Relaxed structures from a DFT study of interstitial H in amorphous In-Ga-Zn oxide (In:Ga:Zn = 1:4:1)

They can include metastable forms and reference structures, such as a clean host or a free molecule. Learned potentials proposed many of the starting structures, and made any amorphous part.

A periodic cell (Ga48HIn12O102Zn12, charge -1), relaxed in r2SCAN:
175
Lattice="12.8583 0 0 0 12.8583 0 0 0 12.8583" pbc="T T T"
O 0.758 7.448 0.049
Ga 11.888 8.187 0.135
Ga 6.176 10.128 0.214
Ga 9.702 2.413 0.264
In 1.715 12.818 0.251
Ga 6.531 6.708 0.353
Ga 3.406 5.128 0.563
O 11.039 6.466 0.648
O 7.475 11.45 0.636
O 6.009 1.186 0.692
O 8.186 5.834 0.725
Zn 11.663 12.38 0.82
O 11.2 1.557 0.884
O 4.133 3.43 0.993
O 6.807 8.487 0.953
O 1.485 2.078 1.194
Ga 5.043 12.44 1.244
Zn 7.052 4.285 1.494
Ga 9.032 11.375 1.632
O 3.43 0.396 1.727
O 8.616 2.841 1.717
O 5.141 10.61 1.722
O 2.062 8.915 1.763
O 0.501 12.155 1.829
Ga 3.124 2.269 1.998
In 12.549 2.721 1.978
O 5.922 5.943 1.957
O 11.797 8.792 2
O 2.995 5.767 2.313
Zn 7.063 1.515 2.356
Ga 11.338 5.981 2.372
Zn 3.639 9.696 2.386
O 10.609 11.942 2.527
O 11.072 4.172 2.575
Ga 0.628 8.219 2.636
O 8.866 9.727 2.616
O 0.219 6.403 2.854
In 6.874 8.765 2.99
O 8.249 12.792 2.983
O 6.461 3.181 3.078
Ga 4.596 6.439 3.091
O 5.651 0.036 3.175
Ga 9.431 3.517 3.202
Ga 10.38 8.875 3.195
O 10.152 7.02 3.392
O 4.692 8.276 3.485
Ga 0.32 12.834 3.466
O 11.928 1.339 3.589
O 0.971 3.691 3.564
Ga 1.63 5.408 3.573
Ga 10.031 0.433 3.678
O 3.689 2.462 3.778
In 3.747 0.061 4.005
Ga 6.969 11.961 4.069
O 3.417 10.734 4.16
O 1.803 0.595 4.333
Ga 5.191 3.536 4.271
O 0.741 8.825 4.322
O 9.621 2.123 4.419
O 8.597 4.609 4.363
O 6.371 10.246 4.425
O 4.68 5.284 4.522
Ga 8.798 6.373 4.475
O 7.3 7.428 4.513
Zn 1.575 10.485 4.731
Zn 1.804 2.505 4.834
O 12.818 11.662 4.879
O 10.642 9.329 5.047
O 2.155 6.257 5.129
Ga 4.696 9.592 5.099
Zn 11.674 2.495 5.167
O 9.954 12.342 5.319
Ga 11.203 11.015 5.468
O 7.234 12.515 5.819
O 4.482 0.544 5.927
O 11.037 4.106 5.93
O 5.447 3.163 6.149
Zn 9.218 3.327 6.072
In 1.145 7.864 6.127
O 9.232 6.96 6.193
In 3.903 6.118 6.338
O 12.106 7.009 6.322
O 4.405 8.22 6.361
O 12.692 1.622 6.493
Ga 10.638 8.057 6.505
O 2.358 2.73 6.617
O 1.598 9.95 6.596
O 4.604 10.766 6.723
Ga 4.013 2.081 6.795
In 7.296 7.466 6.761
Ga 5.654 12.294 6.794
Ga 8.828 12.753 6.796
O 5.888 5.962 7.044
In 0.372 12.609 7.026
Ga 11.75 5.305 7.084
O 11.697 11.227 7.25
O 8.209 4.358 7.3
O 9.3 1.559 7.388
Ga 6.405 4.212 7.355
O 0.566 4.836 7.62
Ga 2.875 10.795 7.57
O 2.285 12.506 7.717
O 6.673 9.121 7.772
O 2.039 7.275 7.889
O 8.948 11.333 7.984
In 0.638 2.781 8.077
O 3.593 4.955 8.098
Ga 4.876 8.833 8.149
O 10.511 8.75 8.2
O 10.653 5.911 8.433
O 6.416 12.746 8.369
Ga 10.547 10.558 8.522
O 4.324 1.982 8.599
Ga 1.908 5.505 8.696
O 7.766 6.626 8.822
O 11.532 3.185 8.942
Ga 9.017 5.185 8.889
O 3.323 9.608 8.895
Ga 10 2.196 8.973
O 0.486 0.868 9.154
O 5.942 4.099 9.222
In 7.286 10.737 9.243
Ga 3.993 3.634 9.413
Zn 5.897 6.04 9.367
O 4.688 7.477 9.454
H 5.565 10.459 9.549
Ga 5.28 0.705 9.563
O 1.991 3.603 9.592
Ga 1.957 8.286 9.565
Ga 2.113 0.043 9.722
O 8.88 3.493 9.735
In 11.354 7.417 9.839
O 0.175 8.808 9.808
O 3.918 12.383 9.788
O 11.02 10.982 10.225
O 1.537 11.199 10.158
O 10.599 0.964 10.29
O 2.056 6.461 10.278
O 8.343 9.29 10.422
Ga 8.045 7.516 10.469
Zn 7.265 3.288 10.704
O 7.984 12.079 10.741
Ga 12.428 1.106 10.801
Zn 11.59 3.997 10.763
O 12.268 5.789 10.833
O 9.368 6.231 10.765
Ga 12.796 10.599 10.818
O 6.161 1.522 10.941
In 3.796 10.743 11.062
O 3.925 3.297 11.246
O 6.54 6.888 11.335
Ga 4.497 7.717 11.309
O 2.779 8.713 11.309
Ga 9.621 12.665 11.344
O 2.242 1.091 11.367
Ga 1.937 2.993 11.428
O 0.05 2.731 11.485
Zn 9.751 9.965 11.545
O 10.7 8.344 11.632
Ga 0.971 6.075 11.721
O 5.266 9.347 11.698
O 12.676 12.528 11.915
Ga 6.98 0.119 12.132
O 10.228 3.92 12.236
O 5.348 11.919 12.258
O 8.676 1.097 12.354
Ga 5.236 2.644 12.446
O 6.634 3.81 12.436
O 1.836 4.636 12.534
Ga 9.658 5.657 12.524
O 12.843 9.862 12.516
O 4.393 6.477 12.671
Ga 1.736 9.27 12.813
O 2.66 10.96 12.827
O 10.059 11.456 12.774

A periodic cell (Ga48HIn12O102Zn12, charge -1), relaxed in HSE06:
175
Lattice="12.8583 0 0 0 12.8583 0 0 0 12.8583" pbc="T T T"
O 0.759 7.441 0.041
Ga 11.894 8.176 0.129
Ga 6.164 10.137 0.229
Ga 9.699 2.427 0.274
In 1.697 12.821 0.255
Ga 6.538 6.727 0.355
Ga 3.411 5.13 0.557
O 7.472 11.45 0.641
O 6 1.186 0.691
O 8.18 5.844 0.714
O 11.027 6.472 0.653
Zn 11.654 12.409 0.823
O 11.196 1.587 0.902
O 4.119 3.425 0.977
O 6.793 8.5 0.975
O 1.472 2.081 1.22
Ga 5.029 12.448 1.241
Zn 7.045 4.29 1.483
Ga 9.028 11.373 1.629
O 3.423 0.4 1.723
O 8.618 2.859 1.725
O 5.119 10.625 1.716
O 2.064 8.917 1.75
O 0.49 12.172 1.834
O 5.913 5.947 1.939
Ga 3.12 2.265 1.994
In 12.55 2.718 2.011
O 11.802 8.784 1.996
O 3.001 5.765 2.309
Zn 7.053 1.523 2.355
Ga 11.346 5.987 2.371
Zn 3.64 9.687 2.404
O 10.587 11.963 2.519
O 11.081 4.18 2.575
Ga 0.634 8.219 2.625
O 8.876 9.725 2.614
O 0.228 6.405 2.843
In 6.883 8.769 3.002
O 8.235 12.795 2.996
O 6.462 3.189 3.083
Ga 4.6 6.44 3.082
O 5.637 0.036 3.18
Ga 9.444 3.523 3.203
Ga 10.389 8.876 3.192
O 10.163 7.025 3.396
O 4.701 8.272 3.486
Ga 0.322 12.839 3.473
O 11.929 1.336 3.604
O 0.972 3.702 3.576
Ga 1.634 5.411 3.568
Ga 10.014 0.433 3.684
O 3.694 2.474 3.768
In 3.744 0.054 4.007
Ga 6.955 11.97 4.073
O 3.413 10.732 4.168
O 1.815 0.605 4.307
Ga 5.189 3.541 4.268
O 0.768 8.803 4.313
O 9.625 2.127 4.415
O 8.619 4.623 4.359
O 6.362 10.251 4.412
O 4.683 5.29 4.514
Ga 8.808 6.384 4.477
O 7.315 7.438 4.513
Zn 1.568 10.472 4.746
Zn 1.828 2.51 4.825
O 12.828 11.667 4.884
O 10.667 9.338 5.04
O 2.164 6.246 5.129
Ga 4.695 9.594 5.102
Zn 11.659 2.47 5.199
O 9.951 12.338 5.321
Ga 11.213 11.027 5.467
O 7.228 12.501 5.827
O 4.483 0.544 5.923
O 11.037 4.097 5.949
O 5.44 3.175 6.146
Zn 9.209 3.349 6.067
In 1.15 7.843 6.117
O 9.231 6.987 6.19
In 3.914 6.119 6.325
O 12.11 7.004 6.321
O 4.401 8.218 6.357
O 12.687 1.612 6.522
Ga 10.651 8.062 6.496
O 2.353 2.704 6.621
O 1.604 9.911 6.596
O 4.596 10.766 6.715
Ga 4.016 2.081 6.791
In 7.301 7.464 6.769
Ga 5.645 12.289 6.795
Ga 8.822 12.745 6.8
O 5.892 5.973 7.032
Ga 11.751 5.304 7.088
In 0.357 12.617 7.075
O 11.692 11.238 7.248
O 8.194 4.356 7.305
O 9.3 1.543 7.4
Ga 6.391 4.226 7.357
O 0.559 4.83 7.634
Ga 2.869 10.77 7.565
O 2.265 12.47 7.728
O 6.663 9.104 7.774
O 2.038 7.269 7.88
O 8.945 11.326 7.989
In 0.637 2.782 8.085
O 3.594 4.948 8.074
Ga 4.873 8.806 8.148
O 10.537 8.749 8.188
O 10.653 5.91 8.435
O 6.399 12.735 8.371
Ga 10.546 10.552 8.515
O 4.341 1.981 8.589
Ga 1.919 5.505 8.679
O 7.769 6.619 8.828
Ga 9.017 5.181 8.884
O 3.331 9.595 8.892
Ga 10.002 2.19 8.976
O 11.534 3.171 8.951
O 0.492 0.867 9.16
O 5.932 4.109 9.217
In 7.292 10.736 9.255
Ga 3.993 3.627 9.4
Zn 5.916 6.045 9.403
O 4.688 7.469 9.466
Ga 5.272 0.697 9.563
O 2.002 3.599 9.578
Ga 1.966 8.276 9.557
H 5.578 10.464 9.557
Ga 2.103 0.027 9.74
O 8.877 3.491 9.724
In 11.36 7.409 9.839
O 0.183 8.786 9.799
O 3.908 12.385 9.81
O 11.043 10.965 10.207
O 1.526 11.187 10.157
O 10.597 0.96 10.298
O 2.051 6.457 10.262
O 8.362 9.292 10.406
Ga 8.058 7.522 10.465
Zn 7.259 3.269 10.693
O 7.984 12.084 10.749
Ga 12.429 1.106 10.806
Zn 11.594 4 10.77
O 12.27 5.794 10.836
O 9.371 6.237 10.766
Ga 12.8 10.551 10.794
O 6.156 1.51 10.939
In 3.797 10.749 11.077
O 3.926 3.274 11.229
O 6.555 6.915 11.341
Ga 4.49 7.73 11.314
O 2.776 8.715 11.307
O 2.228 1.087 11.374
Ga 1.943 2.991 11.412
Ga 9.605 12.687 11.362
O 0.06 2.734 11.466
Zn 9.776 9.972 11.527
O 10.715 8.343 11.621
Ga 0.979 6.075 11.711
O 5.255 9.357 11.711
O 12.675 12.547 11.931
Ga 6.973 0.12 12.137
O 10.215 3.926 12.233
O 5.349 11.921 12.265
O 8.668 1.114 12.363
Ga 5.232 2.643 12.441
O 6.63 3.8 12.427
O 1.854 4.641 12.511
Ga 9.655 5.661 12.522
O 12.845 9.848 12.5
O 4.395 6.473 12.653
Ga 1.735 9.277 12.808
O 2.643 10.973 12.81
O 10.05 11.467 12.767
